Relaxed point defects in ZrSn3O8 (Cmmm)

Each is one defect in a periodic cell, named by the atoms that it adds and removes. Nearby atoms may have rearranged, and its site needn't be the most stable one. Unless it was free, the lattice is the bulk crystal's, which may come from another functional.

One O vacancy (O63Sn24Zr8, charge +1, atomic moments summing to 0.6 μB), loosely relaxed in r2SCAN:
95
Lattice="6.7923 -6.7591 -6.4351 6.7923 6.7591 -6.4351 6.7923 -6.7591 6.4351" pbc="T T T"
O 13.666 -1.309 -11.281
O 12.261 -3.362 -9.662
O 11.523 0 -9.681
O 10.161 -4.706 -8.051
O 16.969 -4.715 -8.059
Sn 13.586 -3.379 -8.055
O 10.205 -2.053 -8.073
O 13.586 -1.323 -8.068
Sn 10.212 -0.001 -8.053
O 10.203 2.052 -8.072
Zr 10.197 -3.353 -6.436
O 12.284 -3.379 -6.436
O 14.887 -3.386 -6.436
O 8.105 -3.347 -6.436
Zr 6.814 0 -6.436
O 8.905 -0.001 -6.436
O 11.504 0 -6.436
O 8.105 3.346 -6.435
Zr 10.197 3.352 -6.436
O 13.561 -8.079 -4.807
Sn 10.207 -6.759 -4.773
Sn 16.92 -6.76 -4.794
O 6.877 -5.451 -4.845
O 13.562 -5.44 -4.807
O 10.162 -4.706 -4.82
O 16.969 -4.715 -4.813
Sn 6.805 -3.377 -4.821
Sn 13.586 -3.379 -4.816
O 10.205 -2.053 -4.799
O 6.784 -1.325 -4.811
O 13.587 -1.323 -4.803
Sn 10.212 -0.001 -4.818
O 6.785 1.324 -4.811
O 10.204 2.052 -4.799
Sn 6.805 3.376 -4.821
O 14.915 -10.131 -3.22
Sn 6.805 -6.76 -3.221
O 8.867 -6.761 -3.192
O 11.516 -6.759 -3.207
Sn 13.581 -6.76 -3.211
O 15.642 -6.761 -3.193
O 5.469 -3.399 -3.227
O 8.123 -3.372 -3.216
Sn 10.19 -3.375 -3.213
O 12.261 -3.361 -3.209
O 14.915 -3.387 -3.22
Sn 16.983 -3.384 -3.224
O 4.724 -0.001 -3.23
Sn 6.788 -0.001 -3.225
O 8.849 -0.001 -3.243
O 11.523 -0.001 -3.19
O 8.123 3.373 -3.216
Sn 10.19 3.374 -3.213
Sn 3.414 -0.001 -1.664
Sn 13.597 -10.136 -1.615
O 10.201 -8.82 -1.626
O 13.575 -8.084 -1.625
Sn 10.198 -6.76 -1.602
O 6.795 -5.438 -1.633
O 13.577 -5.435 -1.626
O 10.199 -4.7 -1.626
Sn 6.794 -3.381 -1.62
Sn 13.597 -3.383 -1.615
O 3.37 -2.055 -1.616
O 10.177 -2.045 -1.623
O 6.768 -1.32 -1.629
O 13.668 -1.309 -1.59
Sn 10.127 -0.001 -1.643
O 6.769 1.319 -1.629
O 12.29 -10.195 0
Zr 10.188 -10.137 -0.001
Zr 6.802 -6.759 0
O 8.893 -6.76 0
O 11.501 -6.759 0
O 5.492 -3.382 -0.001
O 8.095 -3.373 0
Zr 10.188 -3.383 -0.001
O 12.29 -3.327 -0.001
O 4.64 0 -0.001
Zr 6.781 -0.001 -0.001
O 8.859 -0.001 -0.001
O 11.438 0 -0.001
Zr 13.397 0.001 -0.001
O 10.201 -8.82 1.624
Sn 10.198 -6.76 1.601
O 6.795 -5.438 1.633
O 10.2 -4.7 1.625
Sn 6.793 -3.381 1.618
O 3.371 -2.054 1.615
O 10.179 -2.046 1.622
Sn 6.805 -6.76 3.22
O 8.867 -6.76 3.191
O 5.469 -3.399 3.226
Sn 10.19 -3.376 3.211
O 6.875 -5.451 4.843

One Zr vacancy (O64Sn24Zr7, charge -4), loosely relaxed in r2SCAN:
95
Lattice="6.7923 -6.7591 -6.4351 6.7923 6.7591 -6.4351 6.7923 -6.7591 6.4351" pbc="T T T"
O 13.584 -1.412 -11.145
O 11.498 0 -9.633
O 10.184 -4.684 -8.077
O 16.985 -4.685 -8.079
Sn 13.586 -3.365 -8.057
O 10.198 -2.052 -8.054
O 13.584 -1.318 -8.061
Sn 10.185 0 -8.066
O 10.196 2.052 -8.057
O 8.919 -6.749 -6.439
O 18.253 -6.737 -6.436
Zr 10.16 -3.412 -6.437
O 12.277 -3.384 -6.437
O 14.895 -3.384 -6.437
Zr 17.012 -3.417 -6.437
O 8.105 -3.283 -6.438
Zr 6.793 0.004 -6.437
O 8.885 0.002 -6.437
O 11.481 0.002 -6.437
O 8.104 3.281 -6.437
Zr 10.16 3.404 -6.437
Sn 10.106 -6.758 -4.858
Sn 17.063 -6.76 -4.858
O 13.586 -8.089 -4.819
O 13.588 -5.43 -4.816
O 10.182 -4.684 -4.797
O 16.984 -4.685 -4.795
Sn 6.794 -3.41 -4.818
Sn 13.586 -3.365 -4.817
O 10.198 -2.052 -4.821
O 6.793 -1.32 -4.806
O 13.586 -1.318 -4.812
Sn 10.185 0 -4.807
O 6.794 1.32 -4.803
O 10.198 2.052 -4.817
Sn 6.793 3.412 -4.818
O 6.8 -5.344 -4.706
Sn 6.793 -6.759 -3.351
O 12.241 -10.057 -3.247
O 14.93 -10.06 -3.246
O 8.88 -6.763 -3.197
O 11.508 -6.761 -3.248
Sn 13.585 -6.761 -3.231
O 15.662 -6.763 -3.248
O 12.241 -3.457 -3.247
O 14.929 -3.453 -3.245
Sn 10.19 -3.376 -3.219
O 5.449 -3.302 -3.193
O 8.138 -3.298 -3.192
O 4.717 -0.002 -3.191
Sn 6.793 -0.001 -3.208
O 8.869 -0.003 -3.19
O 11.499 -0.003 -3.242
O 5.449 3.303 -3.193
O 8.137 3.304 -3.193
Sn 3.398 3.382 -3.22
O 13.579 -1.413 -1.727
Sn 13.585 -10.169 -1.622
O 10.182 -8.812 -1.617
O 13.584 -8.079 -1.632
Sn 10.193 -6.76 -1.631
O 6.793 -5.441 -1.628
O 13.586 -5.439 -1.636
O 10.18 -4.708 -1.623
Sn 6.793 -3.394 -1.622
Sn 13.585 -3.348 -1.622
O 3.39 -2.074 -1.637
O 10.201 -2.075 -1.635
O 6.791 -1.33 -1.621
Sn 3.318 0 -1.581
Sn 10.273 -0.001 -1.581
O 6.793 1.329 -1.622
O 12.274 -10.043 -0.001
Zr 6.793 -6.759 -0.001
O 8.897 -6.757 -0.002
O 11.493 -6.755 -0.001
O 12.274 -3.481 -0.002
O 5.484 -3.379 -0.002
O 8.101 -3.378 -0.002
Zr 10.217 -3.359 -0.002
O 4.731 0.001 0
Zr 6.794 0.001 -0.002
O 8.856 -0.003 -0.002
O 10.182 -8.812 1.613
Sn 10.192 -6.761 1.628
O 6.794 -5.441 1.624
O 10.18 -4.708 1.619
Sn 6.792 -3.395 1.618
O 3.388 -2.074 1.633
O 10.2 -2.075 1.632
Sn 10.188 -10.135 3.216
O 8.88 -6.762 3.195
Sn 3.396 -3.376 3.216
Sn 6.793 -6.761 3.349
O 6.787 -5.345 4.702

One Zr vacancy (O64Sn24Zr7, charge -3, atomic moments summing to 0.8 μB), loosely relaxed in r2SCAN:
95
Lattice="6.7923 -6.7591 -6.4351 6.7923 6.7591 -6.4351 6.7923 -6.7591 6.4351" pbc="T T T"
O 13.587 -1.399 -11.17
O 11.503 0 -9.641
O 10.181 -4.688 -8.068
O 16.988 -4.689 -8.069
Sn 13.586 -3.365 -8.058
O 10.2 -2.051 -8.06
O 13.584 -1.317 -8.067
Sn 10.186 0 -8.064
O 10.198 2.051 -8.063
O 8.893 -6.751 -6.438
O 18.277 -6.747 -6.436
Zr 10.168 -3.395 -6.437
O 12.28 -3.379 -6.437
O 14.891 -3.379 -6.437
O 8.105 -3.29 -6.438
Zr 6.793 0.002 -6.437
O 8.886 0.002 -6.437
O 11.483 0.002 -6.437
O 8.104 3.289 -6.437
Zr 10.169 3.389 -6.437
O 13.585 -8.088 -4.819
Sn 10.123 -6.759 -4.848
Sn 17.045 -6.76 -4.848
O 13.587 -5.43 -4.817
O 10.181 -4.688 -4.806
O 16.988 -4.689 -4.805
Sn 6.793 -3.4 -4.823
Sn 13.586 -3.365 -4.816
O 10.2 -2.052 -4.814
O 6.793 -1.318 -4.805
O 13.585 -1.317 -4.806
Sn 10.186 0 -4.809
O 6.794 1.319 -4.802
O 10.198 2.051 -4.811
Sn 6.793 3.401 -4.822
O 6.799 -5.359 -4.733
Sn 6.793 -6.76 -3.335
O 12.244 -10.074 -3.239
O 14.927 -10.074 -3.239
O 8.875 -6.762 -3.205
O 11.509 -6.76 -3.244
Sn 13.585 -6.761 -3.231
O 15.661 -6.762 -3.243
Sn 3.397 -3.377 -3.219
Sn 10.189 -3.377 -3.219
O 12.244 -3.441 -3.239
O 14.927 -3.439 -3.238
O 5.452 -3.317 -3.2
O 8.134 -3.315 -3.2
O 4.717 -0.001 -3.195
Sn 6.793 -0.002 -3.208
O 8.869 -0.002 -3.195
O 11.503 -0.002 -3.234
O 5.452 3.318 -3.2
O 8.134 3.32 -3.2
O 13.58 -1.4 -1.705
Sn 13.586 -10.16 -1.617
O 10.18 -8.811 -1.624
O 13.584 -8.078 -1.634
Sn 10.192 -6.76 -1.629
O 6.793 -5.443 -1.633
O 13.586 -5.44 -1.637
O 10.179 -4.708 -1.628
Sn 6.793 -3.394 -1.623
Sn 13.585 -3.359 -1.617
O 3.388 -2.07 -1.629
O 10.2 -2.07 -1.628
O 6.791 -1.33 -1.62
Sn 3.334 0 -1.591
Sn 10.255 0 -1.59
O 6.793 1.329 -1.622
Zr 10.21 -10.157 -0.002
O 12.273 -10.051 -0.002
Zr 6.793 -6.759 -0.002
O 8.896 -6.758 -0.002
O 11.492 -6.756 -0.002
O 12.274 -3.472 -0.002
O 5.487 -3.383 -0.002
O 8.099 -3.382 -0.002
Zr 10.209 -3.372 -0.002
O 4.718 0.002 -0.001
Zr 6.793 0.001 -0.002
O 8.868 0 -0.002
O 10.18 -8.811 1.621
Sn 10.192 -6.76 1.626
O 6.794 -5.442 1.629
O 10.179 -4.709 1.625
Sn 6.793 -3.394 1.619
O 3.388 -2.07 1.626
O 10.201 -2.071 1.625
O 8.875 -6.762 3.202
Sn 3.397 -3.377 3.216
Sn 10.189 -3.377 3.216
Sn 6.793 -6.759 3.332
O 6.79 -5.358 4.727

One Sn vacancy (O64Sn23Zr8, charge -4), loosely relaxed in r2SCAN:
95
Lattice="6.7923 -6.7591 -6.4351 6.7923 6.7591 -6.4351 6.7923 -6.7591 6.4351" pbc="T T T"
O 13.585 -1.466 -11.421
Sn 10.2 -3.373 -9.652
Sn 16.97 -3.372 -9.651
O 11.446 0 -9.652
O 10.176 -4.708 -8.064
O 16.992 -4.708 -8.063
O 10.197 -2.077 -8.057
Sn 10.241 -0.001 -8.087
O 10.194 2.076 -8.059
Sn 13.585 -3.4 -8.048
O 13.581 -1.466 -7.882
O 8.114 -3.279 -6.461
O 8.889 -0.001 -6.458
O 8.114 3.276 -6.461
O 11.489 -6.758 -6.41
Zr 13.586 -6.757 -6.399
O 15.681 -6.759 -6.411
O 12.265 -3.485 -6.407
O 14.906 -3.481 -6.407
Zr 10.189 -3.381 -6.434
O 11.47 0.005 -6.423
Zr 6.793 -6.758 -6.227
O 6.793 -5.294 -4.982
O 13.585 -8.096 -4.807
Sn 10.139 -6.76 -4.779
Sn 17.032 -6.759 -4.781
O 13.587 -5.423 -4.805
O 10.182 -4.683 -4.809
O 16.987 -4.683 -4.809
Sn 6.793 -3.36 -4.819
Sn 13.585 -3.348 -4.821
O 10.203 -2.052 -4.806
O 6.793 -1.303 -4.815
O 13.585 -1.315 -4.804
Sn 10.196 0 -4.829
O 6.795 1.302 -4.813
O 10.2 2.051 -4.804
Sn 6.793 3.359 -4.819
O 12.252 -10.13 -3.216
O 14.919 -10.129 -3.216
O 8.932 -6.761 -3.216
O 11.568 -6.76 -3.216
Sn 13.586 -6.76 -3.216
O 15.605 -6.761 -3.216
Sn 3.408 -3.385 -3.216
Sn 10.179 -3.386 -3.216
O 12.252 -3.389 -3.216
O 14.919 -3.387 -3.216
O 5.457 -3.276 -3.216
O 8.13 -3.275 -3.216
O 4.725 -0.001 -3.216
Sn 6.793 -0.002 -3.216
O 8.861 -0.002 -3.217
O 11.496 0.001 -3.217
O 5.457 3.276 -3.217
O 8.129 3.279 -3.216
Sn 10.139 -6.759 -1.653
Sn 13.585 -10.171 -1.612
O 10.185 -8.835 -1.622
O 13.585 -8.096 -1.626
O 13.586 -5.423 -1.628
O 10.183 -4.683 -1.623
Sn 6.793 -3.36 -1.613
Sn 13.585 -3.348 -1.612
O 3.385 -2.052 -1.626
O 10.202 -2.051 -1.627
O 6.792 -1.303 -1.617
O 13.584 -1.315 -1.629
Sn 3.39 -0.001 -1.604
Sn 10.196 0 -1.604
O 6.794 1.303 -1.62
O 6.794 -5.294 -1.451
Zr 6.794 -6.759 -0.206
Zr 10.189 -10.14 0.001
O 12.265 -10.039 -0.025
O 8.909 -6.759 0.012
O 11.489 -6.758 -0.022
Zr 13.586 -6.758 -0.034
O 12.265 -3.484 -0.025
Zr 3.397 -3.382 0.001
Zr 10.19 -3.38 0.001
O 5.472 -3.28 0.028
O 8.114 -3.279 0.028
O 2.117 0 -0.01
O 11.47 0.002 -0.01
O 10.178 -8.811 1.629
Sn 10.182 -6.76 1.607
O 6.795 -5.444 1.631
O 10.177 -4.708 1.63
Sn 6.793 -3.411 1.615
O 3.393 -2.076 1.624
O 10.196 -2.076 1.625
Sn 6.793 -6.76 3.219
O 8.882 -6.76 3.219
O 6.793 -5.444 4.806

One Sn vacancy (O64Sn23Zr8, charge -3, atomic moments summing to 0.8 μB), loosely relaxed in r2SCAN:
95
Lattice="6.7923 -6.7591 -6.4351 6.7923 6.7591 -6.4351 6.7923 -6.7591 6.4351" pbc="T T T"
O 13.585 -1.462 -11.419
O 11.472 0 -9.652
O 10.177 -4.707 -8.061
O 16.992 -4.707 -8.06
O 10.208 -2.069 -8.065
Sn 10.222 -0.001 -8.07
O 10.206 2.068 -8.066
Sn 13.585 -3.408 -8.049
O 13.583 -1.461 -7.885
O 8.113 -3.287 -6.458
O 8.113 3.286 -6.459
O 11.492 -6.758 -6.419
Zr 13.585 -6.758 -6.401
O 15.679 -6.759 -6.419
O 12.266 -3.475 -6.409
O 14.905 -3.472 -6.41
Zr 10.189 -3.381 -6.434
O 8.887 -0.001 -6.449
O 11.47 0.003 -6.425
Zr 6.793 -6.758 -6.251
O 6.794 -5.299 -4.981
O 13.585 -8.093 -4.803
Sn 10.158 -6.759 -4.799
Sn 17.012 -6.759 -4.799
O 13.587 -5.425 -4.802
O 10.17 -4.691 -4.801
O 16.999 -4.691 -4.802
Sn 6.793 -3.351 -4.819
Sn 13.585 -3.35 -4.819
O 10.202 -2.053 -4.809
O 6.793 -1.302 -4.814
O 13.585 -1.315 -4.805
Sn 10.197 0 -4.824
O 6.794 1.301 -4.813
O 10.2 2.053 -4.807
Sn 6.794 3.35 -4.818
O 12.251 -10.13 -3.216
O 14.92 -10.129 -3.216
O 8.904 -6.761 -3.215
O 11.549 -6.759 -3.216
Sn 13.585 -6.76 -3.216
O 15.621 -6.761 -3.216
Sn 3.406 -3.376 -3.217
Sn 10.18 -3.375 -3.217
O 12.251 -3.389 -3.216
O 14.92 -3.387 -3.216
O 5.459 -3.289 -3.216
O 8.128 -3.287 -3.216
O 4.725 -0.001 -3.216
Sn 6.793 -0.002 -3.216
O 8.861 -0.002 -3.217
O 11.499 0 -3.217
O 5.459 3.288 -3.217
O 8.128 3.29 -3.216
Sn 3.406 3.377 -3.217
Sn 10.18 3.376 -3.216
Sn 13.586 -10.169 -1.614
O 10.172 -8.828 -1.63
O 13.584 -8.093 -1.63
Sn 10.159 -6.76 -1.633
O 13.586 -5.425 -1.631
O 10.171 -4.691 -1.631
Sn 6.793 -3.351 -1.614
Sn 13.586 -3.35 -1.614
O 3.386 -2.053 -1.624
O 10.201 -2.053 -1.624
O 6.792 -1.302 -1.618
O 13.585 -1.315 -1.628
Sn 3.39 -0.001 -1.609
Sn 10.196 0 -1.61
O 6.794 1.302 -1.62
O 6.795 -5.299 -1.452
Zr 6.793 -6.759 -0.182
Zr 10.189 -10.14 0.001
O 12.266 -10.047 -0.023
O 8.909 -6.759 0.01
O 11.492 -6.758 -0.013
Zr 13.586 -6.759 -0.032
O 12.266 -3.474 -0.023
Zr 3.397 -3.381 0.001
Zr 10.189 -3.381 0.001
O 5.474 -3.289 0.026
O 8.113 -3.287 0.026
O 2.117 0 -0.008
O 11.469 0.001 -0.008
O 10.179 -8.812 1.626
Sn 10.182 -6.76 1.612
O 6.794 -5.444 1.631
O 10.178 -4.707 1.627
Sn 6.793 -3.41 1.616
O 3.38 -2.068 1.633
O 10.208 -2.068 1.632
Sn 6.793 -6.76 3.218
O 8.88 -6.761 3.219
O 6.794 -5.444 4.807

One interstitial Zr atom (O64Sn24Zr9, charge +4), loosely relaxed in r2SCAN:
97
Lattice="6.7923 -6.7591 -6.4351 6.7923 6.7591 -6.4351 6.7923 -6.7591 6.4351" pbc="T T T"
O 13.577 -1.316 -11.303
O 14.913 -3.287 -9.655
O 11.551 -0.12 -9.675
O 12.225 -3.263 -9.607
Sn 13.609 -0.077 -9.628
O 10.18 -4.767 -8.241
O 17.023 -4.709 -8.109
Sn 13.622 -3.363 -8.064
Sn 10.316 0.105 -8.118
O 10.219 2.1 -8.128
O 13.592 -1.318 -7.992
O 10.005 -2.096 -7.853
Zr 6.822 -6.684 -6.43
O 8.929 -6.66 -6.431
O 15.689 -6.681 -6.43
O 18.304 -6.714 -6.429
Zr 13.629 -6.633 -6.431
O 11.445 -6.325 -6.43
Zr 10.464 -4.013 -6.432
O 8.12 -3.669 -6.433
O 14.886 -3.468 -6.43
Zr 16.95 -3.473 -6.43
O 12.317 -3.393 -6.43
Zr 8.49 -1.689 -6.43
O 11.465 0.055 -6.429
O 8.862 0.29 -6.433
O 8.051 3.279 -6.431
Zr 10.159 3.303 -6.429
O 10.002 -2.094 -5.005
O 6.978 -1.285 -5.006
O 13.56 -8.065 -4.867
O 13.595 -1.317 -4.867
Sn 10.21 -6.822 -4.776
Sn 17.001 -6.774 -4.832
O 13.606 -5.421 -4.752
O 17.023 -4.71 -4.751
Sn 13.622 -3.361 -4.796
Sn 6.771 3.441 -4.776
O 6.765 -5.481 -4.732
Sn 6.664 -3.487 -4.741
Sn 10.316 0.106 -4.74
O 10.216 2.1 -4.732
O 10.179 -4.765 -4.621
O 6.803 1.385 -4.621
O 12.223 -3.261 -3.254
O 4.758 -0.118 -3.253
Sn 10.164 -10.063 -3.194
O 14.865 -10.055 -3.196
Sn 16.943 -10.069 -3.23
O 12.222 -10.019 -3.241
O 8.861 -6.852 -3.22
O 11.549 -6.876 -3.173
Sn 13.622 -6.83 -3.23
O 15.701 -6.844 -3.196
O 5.43 -3.261 -3.184
O 8.071 -3.295 -3.229
Sn 10.15 -3.308 -3.195
O 14.912 -3.289 -3.204
Sn 6.831 -0.071 -3.195
O 8.91 -0.086 -3.228
O 11.551 -0.119 -3.184
Sn 13.609 -0.076 -3.232
O 13.591 -5.373 -1.806
Sn 13.457 -10.244 -1.684
O 6.749 -5.429 -1.674
O 10.167 -4.717 -1.674
O 6.814 1.337 -1.673
O 10.179 -8.821 -1.558
Sn 10.151 -6.777 -1.63
Sn 6.771 -3.366 -1.592
Sn 13.561 -3.316 -1.649
O 3.405 -2.065 -1.558
O 10.214 -2.073 -1.558
O 6.765 -1.307 -1.558
O 13.575 -1.315 -1.558
Sn 3.42 -0.064 -1.649
Sn 10.21 -0.014 -1.592
O 13.769 -8.043 -1.418
O 12.309 -10.194 0.005
Zr 6.823 -6.666 0.006
O 8.888 -6.671 0.005
O 11.456 -6.746 0.005
Zr 13.309 -6.125 0.005
O 12.328 -3.814 0.005
O 8.084 -3.458 0.005
Zr 10.144 -3.506 0.005
O 5.469 -3.425 0.006
O 10.18 -8.822 1.568
Sn 10.151 -6.778 1.64
Sn 6.772 -3.365 1.603
O 3.405 -2.064 1.567
O 10.215 -2.074 1.569
O 6.751 -5.429 1.684
O 10.167 -4.719 1.683
Sn 10.164 -10.063 3.204
O 8.861 -6.852 3.231
O 6.763 -5.48 4.742

One interstitial Sn atom (O64Sn25Zr8, charge +4), loosely relaxed in r2SCAN:
97
Lattice="6.7923 -6.7591 -6.4351 6.7923 6.7591 -6.4351 6.7923 -6.7591 6.4351" pbc="T T T"
O 13.582 -1.32 -11.301
O 14.908 -3.294 -9.659
O 11.554 -0.116 -9.678
O 12.22 -3.261 -9.606
Sn 13.613 -0.071 -9.633
O 10.183 -4.757 -8.237
O 17.015 -4.711 -8.111
Sn 13.623 -3.358 -8.064
Sn 10.325 0.091 -8.112
O 10.206 2.09 -8.117
O 13.595 -1.314 -7.996
O 10.016 -2.075 -7.83
Zr 6.816 -6.693 -6.429
O 15.689 -6.677 -6.428
O 18.302 -6.714 -6.429
O 8.929 -6.636 -6.43
Zr 13.627 -6.626 -6.429
O 11.45 -6.33 -6.431
Zr 10.46 -3.985 -6.433
O 8.11 -3.622 -6.427
O 14.883 -3.466 -6.429
Zr 16.945 -3.478 -6.429
O 12.321 -3.4 -6.43
Sn 8.492 -1.691 -6.424
O 11.48 0.076 -6.428
O 8.873 0.241 -6.429
O 8.052 3.257 -6.429
Zr 10.165 3.311 -6.429
O 10.015 -2.065 -5.019
O 6.966 -1.312 -5.022
O 13.562 -8.064 -4.867
O 13.594 -1.312 -4.862
Sn 10.214 -6.815 -4.78
Sn 16.998 -6.776 -4.83
Sn 13.622 -3.357 -4.794
Sn 6.767 3.435 -4.78
O 6.773 -5.473 -4.74
O 13.609 -5.419 -4.747
O 17.014 -4.713 -4.746
Sn 6.656 -3.475 -4.744
Sn 10.325 0.094 -4.742
O 10.207 2.092 -4.74
O 10.185 -4.753 -4.627
O 6.796 1.373 -4.628
O 12.219 -3.26 -3.253
O 4.762 -0.121 -3.253
Sn 10.161 -10.069 -3.197
Sn 16.935 -10.067 -3.233
O 12.219 -10.024 -3.244
O 14.863 -10.044 -3.189
O 11.553 -6.878 -3.171
O 15.703 -6.855 -3.189
O 8.865 -6.846 -3.224
Sn 13.63 -6.831 -3.23
O 5.426 -3.267 -3.178
O 8.07 -3.291 -3.233
Sn 10.142 -3.306 -3.195
O 14.908 -3.292 -3.2
Sn 6.838 -0.074 -3.194
O 8.91 -0.087 -3.232
O 11.555 -0.111 -3.177
Sn 13.613 -0.068 -3.224
O 13.59 -5.384 -1.799
Sn 13.448 -10.23 -1.678
O 6.758 -5.428 -1.677
O 10.165 -4.719 -1.677
O 6.815 1.339 -1.677
O 10.177 -8.825 -1.561
Sn 10.15 -6.781 -1.629
Sn 6.775 -3.364 -1.593
Sn 13.559 -3.323 -1.645
O 3.399 -2.063 -1.556
O 10.209 -2.074 -1.557
O 6.77 -1.306 -1.556
O 13.581 -1.319 -1.557
Sn 3.422 -0.059 -1.646
Sn 10.206 -0.015 -1.592
O 13.759 -8.067 -1.395
O 12.293 -10.214 0.007
Zr 6.827 -6.661 0.007
O 8.89 -6.674 0.006
O 11.452 -6.739 0.005
Zr 13.314 -6.16 0.003
O 12.322 -3.806 0.005
O 8.084 -3.461 0.006
Zr 10.146 -3.512 0.005
O 5.472 -3.426 0.007
O 10.18 -8.827 1.573
Sn 10.151 -6.783 1.641
Sn 6.775 -3.363 1.605
O 3.401 -2.061 1.569
O 10.212 -2.074 1.567
O 6.761 -5.426 1.689
O 10.164 -4.721 1.686
Sn 10.16 -10.071 3.211
O 8.865 -6.849 3.235
O 6.776 -5.47 4.754

One interstitial Sn atom (O64Sn25Zr8, charge +2), loosely relaxed in r2SCAN:
97
Lattice="6.7923 -6.7591 -6.4351 6.7923 6.7591 -6.4351 6.7923 -6.7591 6.4351" pbc="T T T"
O 13.592 -1.312 -11.324
O 14.908 -3.27 -9.65
O 11.561 -0.119 -9.686
O 12.225 -3.241 -9.609
Sn 13.614 -0.084 -9.631
O 10.182 -4.771 -8.25
O 17.006 -4.712 -8.118
Sn 13.611 -3.357 -8.062
Sn 10.323 0.082 -8.113
O 10.199 2.089 -8.138
O 13.592 -1.314 -7.977
O 10.031 -2.086 -7.837
O 15.685 -6.656 -6.428
O 18.308 -6.675 -6.428
Zr 6.817 -6.648 -6.429
O 8.928 -6.608 -6.43
Zr 13.624 -6.606 -6.429
O 11.449 -6.311 -6.431
Zr 10.436 -4.014 -6.432
O 8.115 -3.654 -6.428
O 14.877 -3.483 -6.429
Zr 16.945 -3.501 -6.429
O 12.304 -3.416 -6.429
Sn 8.493 -1.691 -6.423
O 11.493 0.106 -6.429
O 8.867 0.273 -6.43
O 8.052 3.228 -6.43
Zr 10.164 3.266 -6.429
O 10.031 -2.078 -5.012
O 6.952 -1.3 -5.014
O 13.543 -8.066 -4.902
O 13.592 -1.314 -4.881
Sn 10.212 -6.822 -4.78
Sn 17.002 -6.776 -4.833
Sn 13.61 -3.357 -4.797
Sn 6.769 3.442 -4.779
O 6.78 -5.47 -4.72
O 13.602 -5.418 -4.736
O 17.004 -4.712 -4.738
Sn 6.658 -3.462 -4.744
Sn 10.323 0.082 -4.742
O 10.2 2.09 -4.719
O 10.182 -4.767 -4.614
O 6.798 1.386 -4.615
O 12.212 -10.02 -3.252
O 12.224 -3.241 -3.25
O 4.756 -0.139 -3.25
Sn 10.159 -10.054 -3.196
O 14.863 -10.025 -3.206
Sn 16.939 -10.047 -3.231
O 8.865 -6.871 -3.215
O 11.547 -6.898 -3.174
Sn 13.626 -6.85 -3.228
O 15.703 -6.873 -3.205
O 5.419 -3.262 -3.171
O 8.07 -3.272 -3.217
Sn 10.146 -3.289 -3.196
O 14.908 -3.266 -3.208
Sn 6.835 -0.09 -3.194
O 8.91 -0.107 -3.215
O 11.562 -0.117 -3.169
Sn 13.615 -0.084 -3.227
O 13.591 -5.371 -1.811
Sn 13.45 -10.221 -1.678
O 6.767 -5.427 -1.684
O 10.172 -4.721 -1.688
O 6.807 1.342 -1.687
Sn 10.162 -6.781 -1.626
Sn 6.772 -3.362 -1.59
Sn 13.56 -3.317 -1.646
Sn 3.421 -0.066 -1.645
Sn 10.209 -0.018 -1.589
O 10.179 -8.824 -1.543
O 3.391 -2.069 -1.533
O 10.227 -2.073 -1.524
O 6.752 -1.307 -1.521
O 13.589 -1.313 -1.533
O 13.745 -8.055 -1.402
O 12.28 -10.243 0.007
O 8.895 -6.656 0.005
O 11.469 -6.724 0.005
Zr 6.828 -6.636 0.006
Zr 13.338 -6.133 0.003
O 12.324 -3.824 0.006
O 5.465 -3.464 0.006
O 8.088 -3.483 0.005
Zr 10.149 -3.533 0.005
O 3.392 -2.067 1.545
O 10.23 -2.072 1.532
O 10.181 -8.826 1.554
Sn 10.163 -6.782 1.637
Sn 6.772 -3.363 1.601
O 6.769 -5.427 1.697
O 10.171 -4.721 1.698
Sn 10.158 -10.055 3.208
O 8.865 -6.874 3.226
O 6.784 -5.469 4.733
